Relaxed point defects in DyH3C3O6 (R3m)

Each is one defect in a periodic cell, named by the atoms that it adds and removes. Nearby atoms may have rearranged, and its site needn't be the most stable one. Unless it was free, the lattice is the bulk crystal's, which may come from another functional.

One O vacancy (C21Dy7H21O41, charge +2), loosely relaxed in r2SCAN:
90
Lattice="10.3407 0 0 5.1704 -8.9553 0 5.1704 -2.9851 -9.2211" pbc="T T T"
Dy 5.236 -3.028 -9.212
O 10.396 -7.497 -8.673
H 12.786 -7.383 -8.657
O 11.692 -5.255 -8.672
H 7.865 -7.376 -8.646
O 9.07 -5.237 -8.611
H 10.318 -3.121 -8.646
C 10.389 -8.752 -8.431
C 7.986 -4.612 -8.385
C 12.776 -4.621 -8.432
O 17.554 -10.134 -8.003
O 13.456 -10.13 -7.949
O 15.504 -6.59 -7.947
Dy 15.538 -8.969 -7.84
H 10.338 -9.051 -7.376
H 13.01 -4.429 -7.378
O 19.39 -11.195 -7.308
H 7.706 -4.453 -7.338
O 11.681 -11.239 -7.137
C 18.299 -10.565 -7.095
O 15.572 -4.496 -7.138
C 12.748 -10.547 -6.997
C 15.51 -5.766 -6.997
O 12.428 -7.172 -6.705
O 8.352 -7.103 -6.654
Dy 10.435 -6.019 -6.725
O 10.33 -3.681 -6.655
O 15.544 -10.499 -5.981
H 18.014 -10.401 -6.049
H 13.049 -10.326 -5.968
O 16.865 -8.213 -5.978
H 15.47 -6.136 -5.968
O 14.24 -8.222 -5.93
C 7.607 -7.586 -5.759
C 13.152 -7.594 -5.76
C 10.372 -2.794 -5.76
O 10.213 -9.501 -5.346
O 13.335 -4.094 -5.346
Dy 4.972 -2.872 -5.302
O 8.371 -4.832 -5.04
H 7.889 -7.458 -4.706
H 12.834 -7.413 -4.727
H 10.4 -3.101 -4.707
O 10.294 -7.377 -4.637
O 11.534 -5.225 -4.635
C 10.241 -8.636 -4.434
C 12.601 -4.553 -4.434
O 13.516 -10.137 -4.032
O 17.557 -10.138 -4.047
Dy 15.545 -8.977 -3.954
O 15.536 -6.638 -4.031
C 8.001 -4.616 -3.987
H 10.229 -8.971 -3.387
O 5.234 -4.486 -3.424
H 12.889 -4.379 -3.388
O 6.502 -2.289 -3.424
O 3.861 -2.23 -3.304
C 5.124 -5.736 -3.167
C 7.528 -1.566 -3.167
C 2.766 -1.599 -3.111
O 12.464 -7.191 -2.682
O 8.346 -6.976 -2.692
O 10.221 -3.738 -2.69
Dy 10.512 -6.066 -2.529
H 7.594 -4.382 -2.344
O 6.566 -8.2 -2.058
H 4.988 -6.015 -2.114
O 10.384 -1.584 -2.059
H 2.47 -1.43 -2.071
H 7.698 -1.301 -2.115
O 14.298 -8.254 -1.976
C 13.217 -7.628 -1.765
C 7.619 -7.545 -1.815
C 10.346 -2.823 -1.814
O 3.13 -4.16 -1.401
O 7.242 -4.18 -1.419
Dy 5.093 -2.934 -1.371
O 5.167 -0.631 -1.401
H 7.919 -7.464 -0.763
H 10.428 -3.122 -0.761
H 12.927 -7.46 -0.72
O 10.364 -7.485 -0.647
O 9.053 -5.225 -0.62
O 11.666 -5.234 -0.645
C 10.34 -8.745 -0.465
C 12.744 -4.583 -0.464
C 8.002 -4.62 -0.432
O 5.276 -6.652 -0.097
O 2.055 -1.186 -0.058
O 8.398 -1.242 -0.099

One O vacancy (C21Dy7H21O41, charge +3, atomic moments summing to 0.9 μB), loosely relaxed in r2SCAN:
90
Lattice="10.3407 0 0 5.1704 -8.9553 0 5.1704 -2.9851 -9.2211" pbc="T T T"
O 10.395 -7.491 -8.665
O 11.69 -5.254 -8.665
H 7.878 -7.383 -8.649
H 12.79 -7.389 -8.639
O 9.063 -5.233 -8.624
H 10.318 -3.128 -8.637
C 10.387 -8.746 -8.436
C 7.982 -4.607 -8.394
C 12.773 -4.622 -8.438
O 17.582 -10.125 -8.012
O 13.475 -10.169 -7.912
Dy 15.573 -8.981 -7.856
O 15.498 -6.576 -7.949
H 10.339 -9.058 -7.385
H 13.01 -4.404 -7.386
O 19.409 -11.202 -7.318
H 7.705 -4.455 -7.347
O 11.672 -11.245 -7.112
C 18.321 -10.568 -7.106
O 15.571 -4.481 -7.129
C 12.742 -10.575 -6.976
C 15.512 -5.742 -7.007
O 12.438 -7.178 -6.705
Dy 10.443 -6.035 -6.716
O 8.349 -7.08 -6.64
O 10.313 -3.692 -6.63
H 18.029 -10.409 -6.058
O 15.56 -10.501 -5.974
O 16.869 -8.208 -5.978
H 15.476 -6.135 -5.971
H 13.054 -10.345 -5.937
O 14.254 -8.235 -5.949
C 7.603 -7.568 -5.752
C 13.166 -7.607 -5.767
C 10.357 -2.794 -5.748
O 13.319 -4.098 -5.353
O 10.208 -9.49 -5.345
Dy 4.956 -2.86 -5.276
O 8.169 -4.721 -5.106
H 7.877 -7.432 -4.696
H 12.851 -7.433 -4.73
H 10.355 -3.098 -4.688
O 10.291 -7.367 -4.632
O 11.522 -5.227 -4.63
C 10.237 -8.626 -4.43
C 12.588 -4.554 -4.436
O 15.491 -6.619 -4.077
O 13.529 -10.16 -4.046
O 17.572 -10.123 -4.044
Dy 15.562 -8.96 -3.99
C 7.955 -4.598 -3.997
H 10.224 -8.966 -3.385
O 5.232 -4.477 -3.427
H 12.882 -4.369 -3.392
O 6.5 -2.287 -3.415
O 3.865 -2.229 -3.292
C 5.132 -5.726 -3.194
C 7.54 -1.594 -3.177
C 2.774 -1.593 -3.106
O 12.476 -7.194 -2.691
O 8.35 -6.998 -2.671
O 10.227 -3.732 -2.675
Dy 10.509 -6.069 -2.523
H 7.605 -4.4 -2.325
O 6.551 -8.197 -2.055
H 5.05 -6.037 -2.14
O 10.382 -1.571 -2.056
H 2.471 -1.424 -2.067
H 7.752 -1.344 -2.122
O 14.311 -8.262 -1.999
C 7.61 -7.555 -1.806
C 13.229 -7.639 -1.781
C 10.344 -2.808 -1.814
O 3.136 -4.179 -1.405
O 7.247 -4.191 -1.402
Dy 5.097 -2.948 -1.365
O 5.195 -0.629 -1.392
H 10.415 -3.11 -0.751
H 7.908 -7.473 -0.747
H 12.936 -7.479 -0.733
O 10.373 -7.485 -0.633
O 9.058 -5.236 -0.598
O 11.663 -5.234 -0.64
C 10.352 -8.746 -0.455
C 12.75 -4.593 -0.465
C 8.005 -4.628 -0.414
O 5.269 -6.64 -0.112
O 8.407 -1.265 -0.108
O 2.05 -1.171 -0.064
Dy 0.058 -0.014 -0.023

One O vacancy (C21Dy7H21O41, charge +1, atomic moments summing to 0.6 μB), loosely relaxed in r2SCAN:
90
Lattice="10.3407 0 0 5.1704 -8.9553 0 5.1704 -2.9851 -9.2211" pbc="T T T"
Dy 5.203 -3.001 -9.201
H 12.732 -7.352 -8.814
O 10.389 -7.482 -8.679
O 11.677 -5.256 -8.68
H 7.856 -7.393 -8.649
O 9.055 -5.227 -8.577
H 10.332 -3.104 -8.648
C 10.368 -8.73 -8.42
C 12.747 -4.613 -8.421
C 7.972 -4.603 -8.349
O 17.548 -10.13 -7.982
O 13.457 -10.13 -7.939
Dy 15.524 -8.963 -7.861
O 15.503 -6.59 -7.938
H 10.309 -9.016 -7.363
H 12.966 -4.418 -7.364
O 19.384 -11.19 -7.278
H 7.702 -4.448 -7.297
O 11.676 -11.232 -7.137
C 18.294 -10.56 -7.071
O 15.564 -4.494 -7.139
C 12.747 -10.551 -6.99
C 15.511 -5.762 -6.99
O 8.354 -7.207 -6.683
O 12.395 -7.157 -6.722
Dy 10.378 -5.988 -6.657
O 10.425 -3.63 -6.682
O 15.524 -10.469 -5.959
H 18.007 -10.394 -6.026
H 13.051 -10.341 -5.96
O 16.829 -8.208 -5.957
H 15.482 -6.129 -5.959
O 14.211 -8.204 -5.943
C 7.591 -7.605 -5.765
C 13.12 -7.576 -5.777
C 10.385 -2.77 -5.764
O 10.235 -9.531 -5.34
O 13.372 -4.093 -5.34
Dy 5.028 -2.899 -5.273
O 8.758 -5.052 -5.04
H 7.872 -7.43 -4.72
H 12.803 -7.396 -4.744
H 10.375 -3.1 -4.719
O 10.305 -7.407 -4.638
O 11.572 -5.223 -4.637
C 10.264 -8.662 -4.429
C 12.635 -4.555 -4.428
O 13.485 -10.119 -4.02
O 17.53 -10.118 -4.023
O 15.504 -6.618 -4.019
C 8.204 -4.741 -4.01
Dy 15.5 -8.954 -3.943
H 10.257 -8.991 -3.382
O 5.163 -4.473 -3.389
H 12.917 -4.381 -3.383
O 6.457 -2.237 -3.385
O 3.841 -2.217 -3.299
C 5.128 -5.723 -3.14
C 2.749 -1.587 -3.099
C 7.524 -1.581 -3.14
O 8.36 -7.171 -2.676
O 12.403 -7.17 -2.704
O 10.392 -3.655 -2.674
Dy 10.403 -6.001 -2.584
H 7.738 -4.472 -2.606
H 5.08 -6.022 -2.085
H 2.46 -1.423 -2.055
H 7.76 -1.39 -2.085
O 6.495 -8.212 -2.001
O 14.237 -8.219 -1.974
O 10.359 -1.518 -2.002
C 7.595 -7.617 -1.777
C 13.148 -7.595 -1.78
C 10.395 -2.768 -1.778
O 7.293 -4.214 -1.6
O 3.123 -4.143 -1.397
Dy 5.112 -2.951 -1.377
O 5.149 -0.63 -1.396
H 7.88 -7.49 -0.726
O 10.351 -7.475 -0.655
H 12.852 -7.425 -0.739
O 9.054 -5.227 -0.666
O 11.652 -5.227 -0.654
H 10.428 -3.077 -0.726
C 7.984 -4.611 -0.57
C 10.333 -8.732 -0.468
C 12.731 -4.581 -0.469
O 5.25 -6.642 -0.075
O 8.379 -1.225 -0.077
O 2.038 -1.178 -0.021

One Dy vacancy (C21Dy6H21O42, charge -3), loosely relaxed in r2SCAN:
90
Lattice="10.3407 0 0 5.1704 -8.9553 0 5.1704 -2.9851 -9.2211" pbc="T T T"
H 7.857 -7.406 -8.608
H 12.826 -7.404 -8.606
H 10.338 -3.103 -8.605
C 10.33 -8.728 -8.459
O 10.342 -7.427 -8.492
O 9.08 -5.241 -8.491
O 11.602 -5.242 -8.493
C 7.949 -4.601 -8.463
C 12.732 -4.598 -8.462
O 13.506 -10.116 -7.955
O 17.519 -10.118 -7.957
O 15.514 -6.641 -7.956
Dy 15.51 -8.956 -7.888
H 10.339 -9.172 -7.458
H 7.56 -4.37 -7.466
H 13.113 -4.363 -7.463
O 19.304 -11.155 -7.093
O 11.717 -11.149 -7.09
O 15.509 -4.574 -7.09
C 12.792 -10.523 -6.977
C 18.233 -10.522 -6.977
C 15.51 -5.819 -6.977
O 8.3 -7.151 -6.608
O 12.385 -7.147 -6.605
Dy 10.342 -5.973 -6.588
O 10.344 -3.612 -6.603
H 13.156 -10.305 -5.973
H 17.873 -10.294 -5.975
H 15.507 -6.243 -5.974
O 15.514 -10.45 -5.91
O 14.219 -8.209 -5.908
O 16.807 -8.206 -5.912
C 7.55 -7.58 -5.698
C 13.134 -7.581 -5.697
C 10.342 -2.747 -5.695
O 10.343 -9.572 -5.31
O 7.226 -4.176 -5.311
O 13.456 -4.175 -5.308
Dy 5.172 -2.985 -5.33
H 7.834 -7.414 -4.651
H 12.85 -7.417 -4.65
O 10.343 -7.456 -4.622
O 9.056 -5.232 -4.623
O 11.626 -5.23 -4.619
H 10.337 -3.075 -4.648
C 10.342 -8.708 -4.404
C 7.972 -4.608 -4.403
C 12.71 -4.604 -4.4
O 13.421 -10.162 -4.077
O 17.61 -10.153 -4.078
O 15.514 -6.544 -4.073
Dy 15.52 -8.955 -3.954
H 10.342 -9.031 -3.355
H 7.689 -4.448 -3.356
H 12.989 -4.44 -3.352
O 5.169 -4.458 -3.283
O 6.448 -2.252 -3.282
O 3.897 -2.249 -3.286
C 5.166 -5.721 -3.123
C 2.806 -1.613 -3.126
C 7.541 -1.618 -3.126
O 8.41 -7.095 -2.648
O 12.275 -7.092 -2.646
Dy 10.337 -5.965 -2.586
O 10.334 -3.746 -2.644
O 6.519 -8.173 -2.326
O 14.16 -8.182 -2.336
O 10.346 -1.569 -2.347
H 5.158 -6.091 -2.09
H 2.483 -1.429 -2.094
H 7.864 -1.433 -2.094
C 7.523 -7.597 -1.881
C 13.157 -7.611 -1.884
C 10.34 -2.72 -1.887
O 3.137 -4.16 -1.345
O 7.199 -4.171 -1.344
O 5.174 -0.64 -1.343
Dy 5.173 -2.985 -1.217
H 13.027 -7.551 -0.797
H 7.65 -7.519 -0.794
H 10.34 -2.854 -0.798
O 10.341 -7.481 -0.628
O 9.033 -5.221 -0.626
O 11.649 -5.219 -0.629
C 10.34 -8.733 -0.425
C 7.948 -4.594 -0.424
C 12.733 -4.592 -0.427
O 5.137 -6.453 -0.238
O 2.163 -1.281 -0.249
O 8.185 -1.278 -0.243

One Dy vacancy (C21Dy6H21O42, charge -2, atomic moments summing to 0.9 μB), loosely relaxed in r2SCAN:
90
Lattice="10.3407 0 0 5.1704 -8.9553 0 5.1704 -2.9851 -9.2211" pbc="T T T"
H 7.858 -7.405 -8.604
H 12.826 -7.405 -8.603
H 10.338 -3.104 -8.603
C 10.327 -8.722 -8.472
O 10.34 -7.432 -8.505
O 9.074 -5.236 -8.508
O 11.603 -5.236 -8.504
C 7.955 -4.598 -8.457
C 12.725 -4.602 -8.459
O 13.503 -10.116 -7.939
O 17.519 -10.119 -7.939
Dy 15.512 -8.958 -7.887
O 15.514 -6.638 -7.939
H 10.344 -9.184 -7.475
H 7.564 -4.373 -7.456
H 13.114 -4.368 -7.459
O 11.709 -11.152 -7.091
O 19.311 -11.16 -7.09
O 15.509 -4.561 -7.097
C 12.788 -10.534 -6.973
C 18.238 -10.529 -6.973
C 15.513 -5.804 -6.979
O 8.305 -7.144 -6.613
O 12.381 -7.142 -6.611
Dy 10.342 -5.974 -6.57
O 10.342 -3.622 -6.609
H 13.147 -10.333 -5.956
H 17.887 -10.311 -5.956
H 15.516 -6.213 -5.958
O 15.515 -10.461 -5.911
O 14.211 -8.207 -5.915
O 16.814 -8.204 -5.915
C 7.558 -7.575 -5.702
C 13.127 -7.578 -5.701
C 10.341 -2.758 -5.698
O 10.337 -9.575 -5.319
O 7.221 -4.173 -5.316
O 13.464 -4.171 -5.311
Dy 5.173 -2.98 -5.327
H 7.842 -7.41 -4.654
H 12.843 -7.415 -4.653
O 10.344 -7.458 -4.627
O 9.054 -5.231 -4.625
O 11.629 -5.229 -4.621
H 10.337 -3.087 -4.65
C 10.341 -8.709 -4.412
C 7.971 -4.608 -4.409
C 12.712 -4.603 -4.405
O 13.419 -10.161 -4.069
O 17.614 -10.153 -4.064
O 15.503 -6.542 -4.076
Dy 15.516 -8.956 -3.969
H 10.342 -9.033 -3.364
H 7.689 -4.448 -3.361
H 12.991 -4.439 -3.357
O 5.169 -4.458 -3.277
O 3.9 -2.25 -3.267
O 6.448 -2.252 -3.273
C 5.164 -5.718 -3.128
C 2.811 -1.616 -3.117
C 7.539 -1.621 -3.122
O 8.419 -7.089 -2.656
O 12.268 -7.089 -2.653
O 10.335 -3.754 -2.651
Dy 10.337 -5.975 -2.572
O 6.525 -8.168 -2.337
O 14.154 -8.18 -2.341
O 10.347 -1.573 -2.348
H 5.161 -6.098 -2.091
H 2.481 -1.428 -2.08
H 7.869 -1.435 -2.085
C 7.53 -7.59 -1.895
C 13.15 -7.605 -1.894
C 10.34 -2.73 -1.896
O 3.138 -4.154 -1.342
O 7.199 -4.168 -1.341
O 5.174 -0.642 -1.341
Dy 5.176 -2.989 -1.24
H 7.651 -7.512 -0.806
H 13.024 -7.542 -0.805
H 10.34 -2.865 -0.807
O 10.341 -7.482 -0.621
O 9.033 -5.22 -0.618
O 11.651 -5.218 -0.623
C 10.341 -8.734 -0.422
C 7.949 -4.594 -0.421
C 12.733 -4.59 -0.424
O 5.126 -6.464 -0.248
O 8.2 -1.268 -0.229
O 2.141 -1.247 -0.224

One H vacancy (C21Dy7H20O42, charge -1), loosely relaxed in r2SCAN:
90
Lattice="10.3407 0 0 5.1704 -8.9553 0 5.1704 -2.9851 -9.2211" pbc="T T T"
O 7.237 -4.182 -9.1
Dy 5.277 -3.047 -9.142
O 9.115 -5.262 -8.785
H 7.822 -7.362 -8.687
H 10.287 -3.091 -8.686
O 10.341 -7.508 -8.627
H 12.827 -7.409 -8.643
O 11.672 -5.203 -8.62
C 10.366 -8.754 -8.387
C 12.766 -4.603 -8.384
C 8.07 -4.668 -8.226
O 13.476 -10.143 -7.955
O 17.529 -10.123 -7.966
O 15.524 -6.599 -7.953
Dy 15.492 -8.943 -7.892
O 19.37 -11.185 -7.267
H 10.351 -9.058 -7.335
H 13.026 -4.438 -7.333
O 11.628 -11.165 -7.215
O 15.483 -4.487 -7.215
C 18.286 -10.559 -7.058
C 12.751 -10.605 -7.032
C 15.566 -5.74 -7.031
O 8.295 -7.274 -6.683
O 12.302 -7.111 -6.687
Dy 10.136 -5.852 -6.735
O 10.433 -3.548 -6.682
H 13.084 -10.494 -5.996
H 18.003 -10.392 -6.013
O 14.152 -8.169 -5.97
H 15.643 -6.082 -5.995
O 15.501 -10.412 -5.917
O 16.769 -8.221 -5.915
C 13.053 -7.54 -5.78
C 7.537 -7.617 -5.746
C 10.357 -2.718 -5.746
O 10.295 -9.585 -5.33
O 7.149 -4.122 -5.27
O 13.448 -4.123 -5.331
Dy 5.158 -2.976 -5.261
H 7.829 -7.398 -4.713
H 12.77 -7.375 -4.735
O 9.012 -5.206 -4.669
H 10.316 -3.079 -4.712
O 10.299 -7.455 -4.636
O 11.605 -5.192 -4.638
C 10.317 -8.705 -4.425
C 7.929 -4.58 -4.408
C 12.697 -4.582 -4.427
O 13.477 -10.121 -4.001
O 17.532 -10.125 -3.98
O 15.507 -6.612 -4
Dy 15.489 -8.941 -3.937
H 10.354 -9.037 -3.381
H 13.001 -4.448 -3.382
O 5.151 -4.488 -3.316
H 7.689 -4.448 -3.346
O 3.859 -2.228 -3.286
O 6.463 -2.217 -3.315
C 5.165 -5.738 -3.093
C 2.774 -1.602 -3.068
C 7.552 -1.604 -3.094
O 8.296 -7.122 -2.7
O 12.379 -7.146 -2.702
Dy 10.347 -5.972 -2.669
O 10.316 -3.625 -2.701
O 6.489 -8.223 -1.985
O 14.218 -8.21 -2.002
H 5.177 -6.062 -2.045
H 7.842 -1.455 -2.046
O 10.364 -1.508 -1.987
H 2.498 -1.439 -2.015
C 7.568 -7.585 -1.782
C 13.134 -7.584 -1.792
C 10.352 -2.762 -1.783
O 3.145 -4.241 -1.429
O 7.213 -4.164 -1.386
O 5.249 -0.604 -1.427
Dy 5.178 -2.987 -1.321
O 10.333 -7.453 -0.688
H 7.872 -7.437 -0.739
H 12.85 -7.421 -0.746
O 9.042 -5.22 -0.665
O 11.622 -5.223 -0.687
H 10.376 -3.097 -0.74
C 10.343 -8.713 -0.501
C 7.953 -4.593 -0.465
C 12.717 -4.599 -0.501
O 5.235 -6.659 -0.058
O 8.382 -1.208 -0.059

One C vacancy (C20Dy7H21O42, charge -2), loosely relaxed in r2SCAN:
90
Lattice="10.3407 0 0 5.1704 -8.9553 0 5.1704 -2.9851 -9.2211" pbc="T T T"
Dy 5.304 -3.061 -9.182
H 7.866 -4.544 -8.912
O 10.432 -7.582 -8.557
H 12.837 -7.409 -8.644
H 7.745 -7.182 -8.643
O 9.22 -5.326 -8.559
O 11.782 -5.239 -8.554
H 10.1 -3.114 -8.64
C 10.42 -8.831 -8.361
C 12.859 -4.608 -8.362
O 13.451 -10.116 -7.935
O 17.531 -10.122 -7.935
Dy 15.486 -8.939 -7.881
O 15.487 -6.59 -7.934
H 10.389 -9.168 -7.322
H 13.139 -4.412 -7.323
O 11.635 -11.174 -7.169
O 19.367 -11.182 -7.214
O 15.494 -4.488 -7.169
C 12.753 -10.604 -7.004
C 18.283 -10.555 -7.019
C 15.558 -5.741 -7.003
Dy 10.204 -5.89 -6.799
O 8.308 -7.289 -6.652
O 12.352 -7.131 -6.653
O 10.459 -3.55 -6.65
H 13.11 -10.505 -5.975
H 17.986 -10.382 -5.979
H 15.648 -6.099 -5.974
O 15.504 -10.414 -5.901
O 14.185 -8.189 -5.938
O 16.772 -8.219 -5.9
C 7.543 -7.621 -5.721
C 13.09 -7.558 -5.74
C 10.369 -2.72 -5.72
O 7.206 -4.159 -5.36
O 10.278 -9.597 -5.287
O 13.448 -4.1 -5.287
Dy 5.162 -2.978 -5.222
H 7.823 -7.398 -4.685
H 12.803 -7.393 -4.696
O 9.039 -5.221 -4.67
H 10.318 -3.073 -4.683
O 10.326 -7.481 -4.573
O 11.641 -5.202 -4.571
C 10.31 -8.728 -4.37
C 7.956 -4.592 -4.45
C 12.714 -4.565 -4.369
O 13.443 -10.084 -4.016
O 17.536 -10.123 -3.966
O 15.457 -6.6 -4.014
Dy 15.477 -8.934 -3.938
H 7.675 -4.427 -3.401
H 10.327 -9.076 -3.331
O 5.154 -4.477 -3.334
H 13.027 -4.408 -3.331
O 6.455 -2.225 -3.331
O 3.839 -2.217 -3.186
C 5.137 -5.72 -3.109
C 7.522 -1.586 -3.109
C 2.747 -1.588 -3.015
O 8.333 -7.118 -2.695
O 12.359 -7.138 -2.662
O 10.329 -3.659 -2.695
Dy 10.353 -5.975 -2.626
O 6.454 -8.154 -2.095
H 5.142 -6.044 -2.061
O 10.287 -1.513 -2.098
H 7.805 -1.425 -2.062
O 14.205 -8.202 -2.005
H 2.422 -1.404 -1.97
C 7.543 -7.574 -1.822
C 13.13 -7.582 -1.766
C 10.328 -2.745 -1.824
O 3.153 -4.278 -1.359
O 7.196 -4.156 -1.378
O 5.278 -0.591 -1.357
Dy 5.081 -2.932 -1.097
H 7.808 -7.468 -0.764
H 10.368 -3.027 -0.766
H 12.86 -7.425 -0.715
O 9.036 -5.217 -0.676
O 10.319 -7.45 -0.615
O 11.613 -5.21 -0.616
C 7.946 -4.587 -0.469
C 10.281 -8.712 -0.433
C 12.686 -4.545 -0.435
O 5.268 -6.698 -0.066
O 8.436 -1.215 -0.068
O 1.9 -1.102 -0.1

One C vacancy (C20Dy7H21O42, charge -1, atomic moments summing to 0.8 μB), loosely relaxed in r2SCAN:
90
Lattice="10.3407 0 0 5.1704 -8.9553 0 5.1704 -2.9851 -9.2211" pbc="T T T"
Dy 5.252 -3.034 -9.188
H 7.741 -4.461 -8.864
O 10.386 -7.519 -8.553
H 12.848 -7.416 -8.638
H 7.714 -7.171 -8.612
O 11.699 -5.23 -8.553
H 10.086 -3.09 -8.61
O 9.184 -5.292 -8.501
C 10.383 -8.775 -8.364
C 12.789 -4.604 -8.363
O 13.458 -10.105 -7.946
O 17.536 -10.124 -7.942
Dy 15.496 -8.945 -7.888
O 15.479 -6.602 -7.944
H 10.364 -9.115 -7.323
H 13.074 -4.418 -7.323
O 11.632 -11.164 -7.191
O 19.368 -11.184 -7.219
O 15.481 -4.491 -7.19
C 12.754 -10.601 -7.023
C 18.285 -10.556 -7.023
C 15.553 -5.744 -7.021
O 8.333 -7.205 -6.647
O 12.383 -7.147 -6.633
Dy 10.335 -5.968 -6.606
O 10.409 -3.614 -6.642
H 13.114 -10.521 -5.993
H 17.991 -10.384 -5.981
H 15.661 -6.094 -5.99
O 15.514 -10.456 -5.926
O 14.216 -8.209 -5.928
O 16.813 -8.206 -5.926
C 7.568 -7.59 -5.728
C 13.129 -7.581 -5.721
C 10.361 -2.758 -5.726
O 7.221 -4.17 -5.366
O 10.312 -9.601 -5.293
O 13.469 -4.13 -5.294
Dy 5.179 -2.99 -5.25
H 7.847 -7.397 -4.686
H 12.842 -7.417 -4.676
H 10.334 -3.094 -4.682
O 10.348 -7.477 -4.6
O 9.05 -5.227 -4.637
O 11.65 -5.225 -4.597
C 10.333 -8.729 -4.387
C 7.96 -4.595 -4.446
C 12.727 -4.586 -4.386
O 13.436 -10.09 -4.02
O 17.545 -10.129 -3.975
O 15.456 -6.594 -4.017
Dy 15.502 -8.95 -3.942
H 7.67 -4.424 -3.402
H 10.34 -9.055 -3.34
O 5.17 -4.479 -3.297
H 13.016 -4.431 -3.34
O 6.463 -2.238 -3.295
O 3.859 -2.229 -3.235
C 5.14 -5.734 -3.098
C 7.535 -1.584 -3.1
C 2.769 -1.6 -3.039
O 8.348 -7.136 -2.695
O 12.357 -7.136 -2.67
O 10.352 -3.664 -2.694
Dy 10.353 -5.977 -2.61
O 6.449 -8.142 -2.101
H 5.139 -6.071 -2.055
O 10.272 -1.515 -2.104
H 7.827 -1.41 -2.057
O 14.2 -8.201 -2.001
H 2.459 -1.424 -1.992
C 7.544 -7.575 -1.825
C 13.124 -7.578 -1.77
C 10.329 -2.746 -1.826
O 7.213 -4.163 -1.373
O 3.161 -4.172 -1.325
O 5.192 -0.649 -1.326
Dy 5.168 -2.98 -1.224
H 7.799 -7.46 -0.765
H 10.357 -3.023 -0.766
H 12.851 -7.419 -0.72
O 9.049 -5.225 -0.666
O 10.329 -7.483 -0.63
O 11.647 -5.201 -0.627
C 7.964 -4.597 -0.461
C 10.249 -8.735 -0.423
C 12.689 -4.5 -0.422
O 5.231 -6.639 -0.067
O 8.365 -1.217 -0.068
O 1.832 -1.073 -0.135

One interstitial O atom (C21Dy7H21O43, charge -2), loosely relaxed in r2SCAN:
92
Lattice="10.3407 0 0 5.1704 -8.9553 0 5.1704 -2.9851 -9.2211" pbc="T T T"
Dy 5.205 -2.992 -9.19
O 10.379 -7.467 -8.621
H 7.831 -7.429 -8.6
H 12.881 -7.402 -8.643
O 9.093 -5.217 -8.565
H 10.376 -3.117 -8.619
O 11.693 -5.234 -8.503
C 10.372 -8.72 -8.42
C 8.003 -4.617 -8.334
C 12.762 -4.579 -8.306
O 17.547 -10.131 -7.975
O 13.5 -10.123 -7.933
Dy 15.526 -8.973 -7.873
O 15.543 -6.627 -7.949
H 10.394 -9.052 -7.375
O 11.656 -11.201 -7.285
O 19.41 -11.161 -7.321
H 7.738 -4.435 -7.285
H 13.024 -4.339 -7.262
O 15.499 -4.521 -7.213
C 18.332 -10.542 -7.076
C 12.751 -10.614 -7.043
C 15.528 -5.774 -7.016
O 12.383 -7.228 -6.647
O 8.37 -7.106 -6.635
O 10.309 -3.601 -6.638
Dy 10.438 -5.926 -6.486
H 13.054 -10.527 -5.993
H 18.077 -10.364 -6.028
O 16.863 -8.194 -6
H 15.531 -6.124 -5.977
O 15.584 -10.448 -5.929
O 14.241 -8.24 -5.935
C 7.591 -7.555 -5.751
C 13.085 -7.744 -5.735
C 10.455 -2.747 -5.723
O 10.312 -9.628 -5.338
O 7.196 -4.154 -5.341
O 13.259 -3.746 -5.307
Dy 5.049 -3.053 -5.2
H 12.686 -7.801 -4.724
H 7.837 -7.391 -4.697
H 10.607 -3.092 -4.698
O 10.306 -7.512 -4.628
O 11.623 -5.262 -4.635
O 9.007 -5.219 -4.582
C 10.308 -8.767 -4.422
O 13.854 -5.743 -4.426
C 7.847 -4.706 -4.42
C 12.871 -4.679 -4.39
O 13.532 -10.149 -4.006
O 7.272 -9.983 -3.984
Dy 15.568 -8.853 -3.919
O 5.422 -6.688 -3.822
H 10.317 -9.094 -3.378
C 14.902 -5.715 -3.428
H 7.405 -4.757 -3.424
O 5.107 -4.432 -3.352
H 12.871 -4.274 -3.371
O 6.506 -2.237 -3.307
O 3.892 -2.119 -3.216
C 7.604 -1.631 -3.102
C 2.776 -1.541 -3.053
O 12.291 -7.357 -2.661
O 8.355 -7.196 -2.665
Dy 10.394 -5.96 -2.715
O 10.362 -3.61 -2.684
H 14.453 -5.934 -2.449
H 7.898 -1.485 -2.056
O 14.209 -8.275 -1.958
H 2.402 -1.478 -2.029
O 10.377 -1.499 -1.956
O 6.548 -8.25 -1.87
C 13.133 -7.621 -1.766
C 10.364 -2.755 -1.763
C 7.579 -7.524 -1.73
O 7.284 -4.128 -1.383
Dy 5.199 -3.056 -1.386
O 5.258 -0.658 -1.354
O 3.103 -4.071 -1.319
H 12.936 -7.292 -0.741
H 7.813 -7.196 -0.714
O 9.095 -5.216 -0.661
O 11.662 -5.243 -0.675
H 10.357 -3.097 -0.722
O 10.348 -7.492 -0.638
C 8.014 -4.577 -0.464
C 10.384 -8.748 -0.44
C 12.72 -4.577 -0.431
O 5.169 -6.599 -0.115
O 2.036 -1.23 -0.007
O 8.355 -1.207 -0.014
